Relaxed surfaces of Mo9O26 (P2/c)

Miller indices refer to the conventional cell with roughly a = 14.9 Å, b = 4.1 Å, c = 17.3 Å, beta = 95.2°. A slab's termination, or an adsorbate's site, needn't be the most stable one. Unless it was free, the lattice is the bulk crystal's, which may come from another functional.

A (010) slab with O added as an adsorbate (Mo36O105), relaxed in r2SCAN+U with the first 61 atoms held:
141
Lattice="14.6162 0 0 -1.5724 16.9005 0 0 0 22.7965" pbc="T T F"
O 6.456 1.124 5.895
O 10.818 5.591 5.944
O 7.274 7.449 5.852
O 13.057 0.687 6.03
O 3.021 2.804 5.962
O 8.633 10.687 5.99
O 3.596 14.686 5.992
O 0.758 7.827 6.097
O -1.13 12.709 6.127
Mo 7.29 7.227 7.503
Mo 6.474 1.309 7.553
Mo 2.92 2.664 7.618
Mo 10.76 5.768 7.585
Mo 12.894 0.76 7.672
O 6.049 5.798 7.688
Mo 0.979 7.696 7.73
Mo 8.742 10.781 7.651
Mo 3.515 14.621 7.653
O 2.497 0.884 7.84
O 10.967 1.373 7.847
O 7.75 2.687 7.753
O 8.878 6.451 7.814
O 2.911 7.066 7.82
O 11.357 7.631 7.817
Mo -1.169 12.628 7.779
O 4.903 2.085 7.913
O 9.191 12.569 7.923
O 13.484 2.603 8.02
O 1.31 3.369 7.978
O 0.444 5.818 8.006
O 1.731 9.559 8.028
O 10.281 9.983 8.018
O 12.742 10.778 7.985
O 3.042 12.866 7.97
O 1.946 15.448 8.008
O 10.588 15.78 7.953
O 8.395 0.414 8.064
O 10.067 3.921 8.087
O 3.756 4.478 8.09
O 12.551 5.092 8.108
O 5.438 8.076 8.111
O 7.644 9.045 8.078
O 6.82 11.269 8.141
O 5.436 14.138 8.083
O -0.463 14.498 8.136
O 4.586 16.362 8.075
O 4.152 10.542 8.178
O 0.636 11.94 8.243
O 11.648 13.353 8.225
O 8.124 14.882 8.215
O 0.078 0.054 8.25
Mo 9.511 2.267 8.431
Mo 4.319 6.132 8.422
O 13.818 8.367 8.39
Mo 14.136 4.287 8.477
Mo 12.172 9.121 8.528
Mo 10.075 14.167 8.547
Mo 0.107 16.155 8.541
Mo 5.748 9.889 8.643
Mo 2.236 11.181 8.579
Mo 6.516 15.512 8.616
O 7.244 6.993 9.95
O 6.564 1.542 9.971
O 12.696 0.614 10.088
O 9.559 2.179 10.13
O 2.974 2.567 10.067
O 10.692 5.701 10.056
O 4.325 6.231 10.124
O 1.17 7.642 10.086
O -0.317 4.308 10.172
O 11.887 9.115 10.223
O 8.674 10.639 10.201
O -1.134 12.6 10.155
O 9.981 14.228 10.241
O 0.188 16.205 10.234
O 5.763 9.847 10.344
O 2.332 11.126 10.275
O 6.529 15.581 10.314
O 3.633 15.195 10.552
Mo 7.267 6.924 11.649
Mo 6.471 1.621 11.682
Mo 10.783 5.564 11.748
Mo 13.034 0.753 11.76
Mo 2.938 2.564 11.769
Mo 0.944 7.744 11.774
O 13.667 2.434 11.892
Mo 8.721 10.649 11.905
Mo 13.439 12.473 11.855
O 12.498 4.869 12.028
O 13.812 8.221 11.999
O 1.51 14.965 12.007
O 6.152 5.548 12.132
O 8.852 6.208 12.068
O 11.597 13.212 12.149
O 2.503 0.933 12.241
O 4.838 2.198 12.213
O 1.371 3.397 12.23
O 5.375 7.787 12.196
O 7.606 8.703 12.218
O 12.74 10.846 12.236
Mo 3.59 14.6 12.183
O 13.026 16.875 12.153
O 6.78 0.025 12.324
O 9.22 0.386 12.309
O 7.808 2.613 12.322
O 3.681 4.405 12.273
O 1.541 9.354 12.277
O 0.515 12.014 12.299
O 9.254 12.261 12.32
O 8.267 14.605 12.332
O 10.109 3.936 12.391
O 0.37 5.931 12.38
O 2.701 7.014 12.352
O 11.271 7.164 12.397
O 10.168 9.689 12.433
O 3.136 12.828 12.405
O 10.65 15.908 12.381
Mo -0.365 4.264 12.487
O 5.498 14.322 12.459
Mo 4.253 6.07 12.627
Mo 12.05 9.004 12.59
O 4.117 10.336 12.551
O 6.967 10.981 12.631
O -0.902 14.248 12.604
Mo 0.099 15.8 12.593
O 11.498 1.534 12.681
Mo 10.159 14.175 12.66
Mo 6.805 15.577 12.738
Mo 9.754 2.086 12.817
Mo 5.722 9.584 12.821
Mo 2.277 11.153 12.775
O 3.367 15.666 13.486
O 14.063 4.051 14.126
O 12.26 9.003 14.229
O 0.346 16.071 14.22
O 4.397 6.096 14.287
O 10.176 14.057 14.323
O 2.12 11.088 14.418
O 6.837 15.7 14.399
O 9.529 2.124 14.461
O 5.762 9.322 14.467

A (010) slab with O added as an adsorbate (Mo36O105, net moment 2 μB), relaxed in r2SCAN+U with the first 61 atoms held:
141
Lattice="14.6162 0 0 -1.5724 16.9005 0 0 0 22.7965" pbc="T T F"
O 6.456 1.124 5.895
O 10.818 5.591 5.944
O 7.274 7.449 5.852
O 13.057 0.687 6.03
O 3.021 2.804 5.962
O 8.633 10.687 5.99
O 3.596 14.686 5.992
O 0.758 7.827 6.097
O -1.13 12.709 6.127
Mo 7.29 7.227 7.503
Mo 6.474 1.309 7.553
Mo 2.92 2.664 7.618
Mo 10.76 5.768 7.585
Mo 12.894 0.76 7.672
O 6.049 5.798 7.688
Mo 0.979 7.696 7.73
Mo 8.742 10.781 7.651
Mo 3.515 14.621 7.653
O 2.497 0.884 7.84
O 10.967 1.373 7.847
O 7.75 2.687 7.753
O 8.878 6.451 7.814
O 2.911 7.066 7.82
O 11.357 7.631 7.817
Mo -1.169 12.628 7.779
O 4.903 2.085 7.913
O 9.191 12.569 7.923
O 13.484 2.603 8.02
O 1.31 3.369 7.978
O 0.444 5.818 8.006
O 1.731 9.559 8.028
O 10.281 9.983 8.018
O 12.742 10.778 7.985
O 3.042 12.866 7.97
O 1.946 15.448 8.008
O 10.588 15.78 7.953
O 8.395 0.414 8.064
O 10.067 3.921 8.087
O 3.756 4.478 8.09
O 12.551 5.092 8.108
O 5.438 8.076 8.111
O 7.644 9.045 8.078
O 6.82 11.269 8.141
O 5.436 14.138 8.083
O -0.463 14.498 8.136
O 4.586 16.362 8.075
O 4.152 10.542 8.178
O 0.636 11.94 8.243
O 11.648 13.353 8.225
O 8.124 14.882 8.215
O 0.078 0.054 8.25
Mo 9.511 2.267 8.431
Mo 4.319 6.132 8.422
O 13.818 8.367 8.39
Mo 14.136 4.287 8.477
Mo 12.172 9.121 8.528
Mo 10.075 14.167 8.547
Mo 0.107 16.155 8.541
Mo 5.748 9.889 8.643
Mo 2.236 11.181 8.579
Mo 6.516 15.512 8.616
O 6.542 1.523 9.985
O 10.662 5.76 10.025
O 7.281 7.01 9.955
O 12.693 0.592 10.078
O 9.552 2.175 10.131
O 2.962 2.568 10.079
O 4.345 6.236 10.124
O 1.144 7.642 10.103
O -0.314 4.307 10.174
O 11.887 9.138 10.217
O 8.683 10.646 10.197
O -1.16 12.592 10.168
O 9.998 14.218 10.242
O 0.203 16.212 10.231
O 5.758 9.846 10.345
O 2.313 11.107 10.276
O 6.525 15.588 10.313
O 3.622 15.216 10.628
Mo 6.456 1.608 11.696
Mo 10.811 5.629 11.717
Mo 7.295 6.952 11.655
Mo 13.015 0.747 11.751
Mo 2.938 2.571 11.779
Mo 1.005 7.666 11.802
O 13.645 2.427 11.865
Mo 8.731 10.646 11.901
Mo 13.425 12.546 11.869
O 12.467 4.986 11.966
O 6.184 5.55 12.127
O 8.855 6.238 12.115
O 13.729 8.307 12.071
O 1.521 15.002 12.07
O 4.827 2.178 12.246
O 3.718 4.411 12.222
O 5.415 7.791 12.203
O 7.626 8.733 12.223
O 11.585 13.171 12.24
Mo 3.624 14.559 12.236
O 13.014 16.882 12.169
O 9.198 0.407 12.311
O 2.497 0.91 12.259
O 7.784 2.621 12.317
O 1.418 3.399 12.267
O 10.114 3.959 12.336
O 2.769 7.048 12.278
O 11.227 7.286 12.339
O 12.682 10.834 12.304
O 0.456 11.968 12.326
O 9.234 12.267 12.326
O 8.269 14.622 12.315
O 6.76 0.018 12.361
O 0.373 6.034 12.364
O 1.474 9.321 12.377
O 10.198 9.715 12.416
O 3.104 12.795 12.387
O -0.893 14.291 12.448
O 10.66 15.883 12.392
Mo -0.384 4.218 12.494
O 5.522 14.323 12.481
O 11.474 1.525 12.644
Mo 4.311 6.06 12.595
Mo 12.135 9.054 12.576
O 4.082 10.306 12.556
O 6.95 10.997 12.61
Mo 0.136 15.9 12.592
Mo 10.132 14.171 12.69
Mo 6.822 15.612 12.747
Mo 9.748 2.145 12.782
Mo 5.718 9.606 12.816
Mo 2.24 11.123 12.795
O 3.374 15.574 13.576
O 13.997 4.061 14.126
O 12.225 8.988 14.234
O 0.276 16.045 14.247
O 4.399 6.082 14.259
O 9.546 2.207 14.428
O 2.117 11.119 14.442
O 10.107 14.078 14.353
O 6.876 15.716 14.408
O 5.773 9.35 14.462

A (010) slab with O added as an adsorbate (Mo36O105, net moment 2 μB), relaxed in r2SCAN+U with the first 61 atoms held:
141
Lattice="14.6162 0 0 -1.5724 16.9005 0 0 0 22.7965" pbc="T T F"
O 6.456 1.124 5.895
O 10.818 5.591 5.944
O 7.274 7.449 5.852
O 13.057 0.687 6.03
O 3.021 2.804 5.962
O 8.633 10.687 5.99
O 3.596 14.686 5.992
O 0.758 7.827 6.097
O -1.13 12.709 6.127
Mo 7.29 7.227 7.503
Mo 6.474 1.309 7.553
Mo 2.92 2.664 7.618
Mo 10.76 5.768 7.585
Mo 12.894 0.76 7.672
O 6.049 5.798 7.688
Mo 0.979 7.696 7.73
Mo 8.742 10.781 7.651
Mo 3.515 14.621 7.653
O 2.497 0.884 7.84
O 10.967 1.373 7.847
O 7.75 2.687 7.753
O 8.878 6.451 7.814
O 2.911 7.066 7.82
O 11.357 7.631 7.817
Mo -1.169 12.628 7.779
O 4.903 2.085 7.913
O 9.191 12.569 7.923
O 13.484 2.603 8.02
O 1.31 3.369 7.978
O 0.444 5.818 8.006
O 1.731 9.559 8.028
O 10.281 9.983 8.018
O 12.742 10.778 7.985
O 3.042 12.866 7.97
O 1.946 15.448 8.008
O 10.588 15.78 7.953
O 8.395 0.414 8.064
O 10.067 3.921 8.087
O 3.756 4.478 8.09
O 12.551 5.092 8.108
O 5.438 8.076 8.111
O 7.644 9.045 8.078
O 6.82 11.269 8.141
O 5.436 14.138 8.083
O -0.463 14.498 8.136
O 4.586 16.362 8.075
O 4.152 10.542 8.178
O 0.636 11.94 8.243
O 11.648 13.353 8.225
O 8.124 14.882 8.215
O 0.078 0.054 8.25
Mo 9.511 2.267 8.431
Mo 4.319 6.132 8.422
O 13.818 8.367 8.39
Mo 14.136 4.287 8.477
Mo 12.172 9.121 8.528
Mo 10.075 14.167 8.547
Mo 0.107 16.155 8.541
Mo 5.748 9.889 8.643
Mo 2.236 11.181 8.579
Mo 6.516 15.512 8.616
O 7.263 7.022 9.947
O 6.552 1.491 9.952
O 10.66 5.78 10.016
O 12.731 0.661 10.062
O 9.52 2.179 10.134
O 2.964 2.641 10.053
O 4.35 6.226 10.123
O 1.172 7.676 10.083
O -1.159 12.598 10.135
O -0.369 4.287 10.178
O 11.848 9.153 10.213
O 8.695 10.689 10.187
O 10.016 14.229 10.248
O 0.278 16.198 10.233
O 5.766 9.864 10.345
O 2.312 11.082 10.276
O 6.516 15.553 10.318
O 3.632 14.928 10.402
Mo 7.28 6.99 11.65
Mo 13.01 0.741 11.745
Mo 6.405 1.5 11.66
Mo 10.775 5.647 11.709
Mo 2.898 2.71 11.753
Mo 0.861 7.743 11.767
Mo -1.154 12.527 11.836
O 13.81 8.469 11.882
Mo 8.743 10.723 11.889
O 13.689 2.374 12.026
O 12.379 4.869 11.994
O 4.781 2.043 12.137
O 1.398 3.612 12.142
O 6.205 5.606 12.141
O 8.873 6.334 12.116
Mo 3.619 14.518 12.086
O 12.991 16.773 12.083
O 5.393 7.84 12.221
O 7.594 8.801 12.182
O 12.577 10.998 12.208
O 2.991 12.865 12.2
O 4.999 16.733 12.244
O 9.083 0.374 12.275
O 2.329 1.105 12.308
O 9.968 3.994 12.321
O 3.822 4.352 12.322
O 2.728 6.922 12.286
O 11.322 7.247 12.317
O 0.454 11.843 12.295
O 9.405 12.321 12.277
O 11.79 13.495 12.326
O -0.466 14.322 12.326
O 8.232 14.598 12.342
O 1.898 15.544 12.295
O 11.36 1.587 12.446
O 7.68 2.54 12.364
O 0.254 6.107 12.352
O 10.54 15.994 12.413
Mo 14.193 4.265 12.516
O 1.622 9.261 12.469
O 10.118 9.706 12.456
O 4.142 10.399 12.508
O 5.424 14.266 12.475
Mo 4.276 6.103 12.631
Mo 12.039 9.098 12.554
O 7.006 11.081 12.603
Mo 0.172 16.018 12.602
Mo 9.673 2.195 12.721
Mo 10.158 14.221 12.691
Mo 6.794 15.62 12.709
Mo 5.755 9.656 12.797
Mo 2.265 11.089 12.754
O 3.485 15.288 13.832
O 14.047 4.131 14.16
O 12.299 9.066 14.187
O 4.394 6.176 14.293
O 10.09 14.121 14.35
O 0.054 16.164 14.257
O 9.568 2.198 14.378
O 5.791 9.434 14.447
O 2.217 11.232 14.397
O 6.785 15.728 14.37

A (010) slab with O added as an adsorbate (Mo36O105), relaxed in r2SCAN+U with the first 61 atoms held:
141
Lattice="14.6162 0 0 -1.5724 16.9005 0 0 0 22.7965" pbc="T T F"
O 6.456 1.124 5.895
O 10.818 5.591 5.944
O 7.274 7.449 5.852
O 13.057 0.687 6.03
O 3.021 2.804 5.962
O 8.633 10.687 5.99
O 3.596 14.686 5.992
O 0.758 7.827 6.097
O -1.13 12.709 6.127
Mo 7.29 7.227 7.503
Mo 6.474 1.309 7.553
Mo 2.92 2.664 7.618
Mo 10.76 5.768 7.585
Mo 12.894 0.76 7.672
O 6.049 5.798 7.688
Mo 0.979 7.696 7.73
Mo 8.742 10.781 7.651
Mo 3.515 14.621 7.653
O 2.497 0.884 7.84
O 10.967 1.373 7.847
O 7.75 2.687 7.753
O 8.878 6.451 7.814
O 2.911 7.066 7.82
O 11.357 7.631 7.817
Mo -1.169 12.628 7.779
O 4.903 2.085 7.913
O 9.191 12.569 7.923
O 13.484 2.603 8.02
O 1.31 3.369 7.978
O 0.444 5.818 8.006
O 1.731 9.559 8.028
O 10.281 9.983 8.018
O 12.742 10.778 7.985
O 3.042 12.866 7.97
O 1.946 15.448 8.008
O 10.588 15.78 7.953
O 8.395 0.414 8.064
O 10.067 3.921 8.087
O 3.756 4.478 8.09
O 12.551 5.092 8.108
O 5.438 8.076 8.111
O 7.644 9.045 8.078
O 6.82 11.269 8.141
O 5.436 14.138 8.083
O -0.463 14.498 8.136
O 4.586 16.362 8.075
O 4.152 10.542 8.178
O 0.636 11.94 8.243
O 11.648 13.353 8.225
O 8.124 14.882 8.215
O 0.078 0.054 8.25
Mo 9.511 2.267 8.431
Mo 4.319 6.132 8.422
O 13.818 8.367 8.39
Mo 14.136 4.287 8.477
Mo 12.172 9.121 8.528
Mo 10.075 14.167 8.547
Mo 0.107 16.155 8.541
Mo 5.748 9.889 8.643
Mo 2.236 11.181 8.579
Mo 6.516 15.512 8.616
O 6.538 1.526 9.99
O 10.67 5.755 10.019
O 7.272 7.019 9.956
O 12.727 0.583 10.084
O 9.547 2.174 10.131
O 2.978 2.58 10.072
O 4.337 6.246 10.122
O 1.166 7.644 10.094
O -0.313 4.275 10.173
O 11.899 9.143 10.224
O 8.679 10.646 10.192
O -1.087 12.641 10.182
O 9.965 14.236 10.239
O 0.194 16.201 10.232
O 5.759 9.853 10.345
O 2.321 11.115 10.273
O 6.525 15.582 10.314
O 3.622 15.201 10.626
Mo 6.453 1.602 11.701
Mo 10.823 5.61 11.711
Mo 7.295 6.958 11.657
Mo 13.029 0.701 11.762
Mo 2.949 2.567 11.773
Mo 0.929 7.672 11.783
O 13.699 2.362 11.927
O 12.461 4.898 11.945
Mo 8.716 10.649 11.895
Mo 13.431 12.539 11.88
O -0.75 8.361 12.014
O 1.507 14.936 12.014
O 6.185 5.578 12.13
O 8.874 6.267 12.1
O 11.604 13.259 12.089
O 2.505 0.899 12.22
O 3.711 4.435 12.209
O 5.405 7.815 12.207
O 7.615 8.757 12.223
Mo 3.641 14.536 12.225
O 13.013 16.779 12.175
O 9.2 0.386 12.325
O 4.834 2.186 12.263
O 7.79 2.598 12.332
O 1.433 3.385 12.275
O 0.389 6.002 12.268
O 2.746 7.085 12.344
O 11.312 7.227 12.339
O 12.739 10.919 12.292
O 0.554 11.954 12.348
O 9.256 12.269 12.312
O 6.746 0.003 12.353
O 10.087 3.96 12.354
O 1.586 9.4 12.392
O 10.176 9.717 12.423
O 3.112 12.744 12.39
O 8.256 14.602 12.359
O 10.605 15.906 12.399
Mo -0.373 4.188 12.485
O 4.083 10.342 12.539
O 5.513 14.307 12.483
O 11.469 1.54 12.595
Mo 4.274 6.092 12.605
Mo 12.073 9.056 12.593
O 6.947 11.022 12.603
O -0.844 14.215 12.648
Mo 0.158 15.856 12.599
Mo 10.135 14.158 12.658
Mo 9.755 2.15 12.786
Mo 5.713 9.623 12.809
Mo 2.209 11.113 12.766
Mo 6.821 15.622 12.759
O 3.34 15.561 13.541
O 14.025 4.111 14.125
O 12.249 9.015 14.235
O 0.405 16.082 14.23
O 4.405 6.082 14.267
O 10.203 14.016 14.317
O 9.582 2.194 14.436
O 2.158 11.125 14.425
O 6.841 15.725 14.421
O 5.761 9.381 14.458

A (010) slab with O added as an adsorbate (Mo36O105, net moment 2 μB), relaxed in r2SCAN+U with the first 61 atoms held:
141
Lattice="14.6162 0 0 -1.5724 16.9005 0 0 0 22.7965" pbc="T T F"
O 6.456 1.124 5.895
O 10.818 5.591 5.944
O 7.274 7.449 5.852
O 13.057 0.687 6.03
O 3.021 2.804 5.962
O 8.633 10.687 5.99
O 3.596 14.686 5.992
O 0.758 7.827 6.097
O -1.13 12.709 6.127
Mo 7.29 7.227 7.503
Mo 6.474 1.309 7.553
Mo 2.92 2.664 7.618
Mo 10.76 5.768 7.585
Mo 12.894 0.76 7.672
O 6.049 5.798 7.688
Mo 0.979 7.696 7.73
Mo 8.742 10.781 7.651
Mo 3.515 14.621 7.653
O 2.497 0.884 7.84
O 10.967 1.373 7.847
O 7.75 2.687 7.753
O 8.878 6.451 7.814
O 2.911 7.066 7.82
O 11.357 7.631 7.817
Mo -1.169 12.628 7.779
O 4.903 2.085 7.913
O 9.191 12.569 7.923
O 13.484 2.603 8.02
O 1.31 3.369 7.978
O 0.444 5.818 8.006
O 1.731 9.559 8.028
O 10.281 9.983 8.018
O 12.742 10.778 7.985
O 3.042 12.866 7.97
O 1.946 15.448 8.008
O 10.588 15.78 7.953
O 8.395 0.414 8.064
O 10.067 3.921 8.087
O 3.756 4.478 8.09
O 12.551 5.092 8.108
O 5.438 8.076 8.111
O 7.644 9.045 8.078
O 6.82 11.269 8.141
O 5.436 14.138 8.083
O -0.463 14.498 8.136
O 4.586 16.362 8.075
O 4.152 10.542 8.178
O 0.636 11.94 8.243
O 11.648 13.353 8.225
O 8.124 14.882 8.215
O 0.078 0.054 8.25
Mo 9.511 2.267 8.431
Mo 4.319 6.132 8.422
O 13.818 8.367 8.39
Mo 14.136 4.287 8.477
Mo 12.172 9.121 8.528
Mo 10.075 14.167 8.547
Mo 0.107 16.155 8.541
Mo 5.748 9.889 8.643
Mo 2.236 11.181 8.579
Mo 6.516 15.512 8.616
O 6.549 1.503 9.988
O 10.657 5.769 10.022
O 7.272 7.005 9.957
O 12.646 0.6 10.07
O 9.553 2.18 10.13
O 2.961 2.569 10.088
O 4.337 6.235 10.124
O 1.134 7.635 10.099
O 13.412 12.544 10.146
O -0.312 4.315 10.173
O 11.882 9.142 10.216
O 8.679 10.642 10.199
O 10.023 14.205 10.245
O 0.236 16.219 10.229
O 5.757 9.847 10.345
O 2.312 11.114 10.277
O 6.512 15.589 10.312
O 3.595 15.258 10.706
Mo 12.985 0.767 11.739
Mo 6.457 1.599 11.699
Mo 10.803 5.648 11.716
Mo 7.283 6.944 11.657
O 13.59 2.455 11.838
Mo 2.939 2.602 11.786
Mo 0.967 7.676 11.795
Mo 13.424 12.594 11.847
Mo 8.726 10.648 11.902
O 12.463 5.008 11.97
O 13.719 8.284 12.05
O 14.575 0.033 12.127
O 6.164 5.554 12.128
O 8.841 6.216 12.114
O 4.83 2.185 12.234
O 1.39 3.382 12.245
O 3.693 4.413 12.234
O 5.4 7.793 12.2
O 7.617 8.726 12.223
O -0.89 14.355 12.238
O 1.528 15.051 12.195
O 9.185 0.417 12.287
O 2.508 0.928 12.309
O 7.781 2.626 12.312
O 10.127 3.951 12.349
O 2.755 7.055 12.29
O 11.203 7.294 12.325
O 12.702 10.82 12.311
O 0.442 11.999 12.331
O 9.233 12.27 12.318
O 11.605 13.14 12.348
Mo 3.644 14.56 12.295
O 8.284 14.633 12.281
O 6.748 0.015 12.386
O 0.382 6.024 12.365
O 1.458 9.33 12.357
O 10.195 9.72 12.42
O 3.099 12.801 12.397
O 10.69 15.861 12.392
Mo 14.216 4.225 12.49
O 5.542 14.319 12.488
Mo 4.288 6.081 12.601
Mo 12.136 9.088 12.572
O 4.075 10.311 12.552
O 6.948 10.996 12.611
Mo 0.133 15.985 12.59
O 11.458 1.495 12.676
Mo 10.132 14.168 12.707
Mo 6.84 15.622 12.736
Mo 9.737 2.157 12.79
Mo 5.709 9.608 12.812
Mo 2.228 11.126 12.789
O 3.415 15.533 13.67
O 13.996 4.052 14.122
O 12.225 8.983 14.229
O 4.387 6.101 14.263
O 0.09 16.04 14.257
O 9.518 2.207 14.434
O 2.102 11.107 14.435
O 10.043 14.109 14.369
O 6.92 15.72 14.397
O 5.76 9.351 14.458

A (010) slab with O2H added as an adsorbate (HMo36O106, net moment 1 μB), relaxed in r2SCAN+U with the first 61 atoms held:
143
Lattice="14.6162 0 0 -1.5724 16.9005 0 0 0 22.7965" pbc="T T F"
O 6.456 1.124 5.895
O 10.818 5.591 5.944
O 7.274 7.449 5.852
O 13.057 0.687 6.03
O 3.021 2.804 5.962
O 8.633 10.687 5.99
O 3.596 14.686 5.992
O 0.758 7.827 6.097
O -1.13 12.709 6.127
Mo 7.29 7.227 7.503
Mo 6.474 1.309 7.553
Mo 2.92 2.664 7.618
Mo 10.76 5.768 7.585
Mo 12.894 0.76 7.672
O 6.049 5.798 7.688
Mo 0.979 7.696 7.73
Mo 8.742 10.781 7.651
Mo 3.515 14.621 7.653
O 2.497 0.884 7.84
O 10.967 1.373 7.847
O 7.75 2.687 7.753
O 8.878 6.451 7.814
O 2.911 7.066 7.82
O 11.357 7.631 7.817
Mo -1.169 12.628 7.779
O 4.903 2.085 7.913
O 9.191 12.569 7.923
O 13.484 2.603 8.02
O 1.31 3.369 7.978
O 0.444 5.818 8.006
O 1.731 9.559 8.028
O 10.281 9.983 8.018
O 12.742 10.778 7.985
O 3.042 12.866 7.97
O 1.946 15.448 8.008
O 10.588 15.78 7.953
O 8.395 0.414 8.064
O 10.067 3.921 8.087
O 3.756 4.478 8.09
O 12.551 5.092 8.108
O 5.438 8.076 8.111
O 7.644 9.045 8.078
O 6.82 11.269 8.141
O 5.436 14.138 8.083
O -0.463 14.498 8.136
O 4.586 16.362 8.075
O 4.152 10.542 8.178
O 0.636 11.94 8.243
O 11.648 13.353 8.225
O 8.124 14.882 8.215
O 0.078 0.054 8.25
Mo 9.511 2.267 8.431
Mo 4.319 6.132 8.422
O 13.818 8.367 8.39
Mo 14.136 4.287 8.477
Mo 12.172 9.121 8.528
Mo 10.075 14.167 8.547
Mo 0.107 16.155 8.541
Mo 5.748 9.889 8.643
Mo 2.236 11.181 8.579
Mo 6.516 15.512 8.616
O 6.58 1.35 9.996
O 10.692 5.796 10.023
O 7.271 7.034 9.955
O 12.711 0.703 10.06
O 9.487 2.185 10.133
O 3.05 2.636 10.056
O 4.357 6.217 10.123
O 1.182 7.716 10.083
O -1.175 12.621 10.116
O -0.392 4.269 10.181
O 11.859 9.176 10.214
O 8.685 10.682 10.175
O 9.997 14.256 10.247
O 3.566 14.688 10.205
O 0.3 16.206 10.235
O 5.77 9.863 10.345
O 2.343 11.1 10.277
O 6.471 15.554 10.316
Mo 6.518 1.366 11.697
Mo 10.8 5.711 11.721
Mo 7.291 7.01 11.656
Mo 12.924 0.749 11.754
Mo 2.964 2.729 11.755
Mo 0.868 7.776 11.769
Mo -1.095 12.606 11.821
O -0.779 8.528 11.904
Mo 8.723 10.765 11.876
Mo 3.526 14.626 11.909
O 12.955 16.856 12.042
O 4.911 2.001 12.1
O 1.394 3.552 12.071
O 12.403 4.957 12.055
O 8.885 6.354 12.127
O 8.444 0.526 12.242
O 13.494 2.407 12.159
O 7.596 2.748 12.221
O 6.219 5.628 12.156
O 5.397 7.853 12.223
O 7.603 8.823 12.188
O 0.491 11.805 12.208
O 9.286 12.416 12.213
O 2.973 12.965 12.246
O 11.085 1.439 12.294
O 9.994 4.024 12.323
O 0.299 6.122 12.318
O 2.761 6.913 12.281
O 11.305 7.334 12.273
O 12.599 11.071 12.29
O 11.731 13.515 12.312
O -0.46 14.292 12.277
O 2.013 15.53 12.34
O 4.638 16.461 12.257
O 2.439 1.126 12.355
O 3.854 4.326 12.381
O 5.373 14.166 12.396
O 8.174 14.816 12.37
Mo 14.209 4.271 12.518
O 1.681 9.264 12.485
O 10.129 9.829 12.479
O 4.16 10.444 12.488
O 10.561 16.011 12.469
Mo 9.515 2.27 12.648
Mo 4.3 6.114 12.649
Mo 12.061 9.196 12.566
O 6.99 11.099 12.612
Mo 0.134 16.14 12.613
Mo 2.278 11.127 12.727
Mo 10.13 14.234 12.683
Mo 6.577 15.551 12.706
Mo 5.751 9.672 12.795
O 14.171 4.187 14.171
O 12.284 9.065 14.2
O 9.44 2.216 14.31
O 4.41 6.212 14.31
O 10.033 14.086 14.339
O -0.004 16.195 14.262
O 5.768 9.454 14.448
O 2.223 11.287 14.373
O 3.565 14.82 14.38
O 6.537 15.676 14.375
O 4.025 13.734 14.973
H 3.979 13.939 15.927
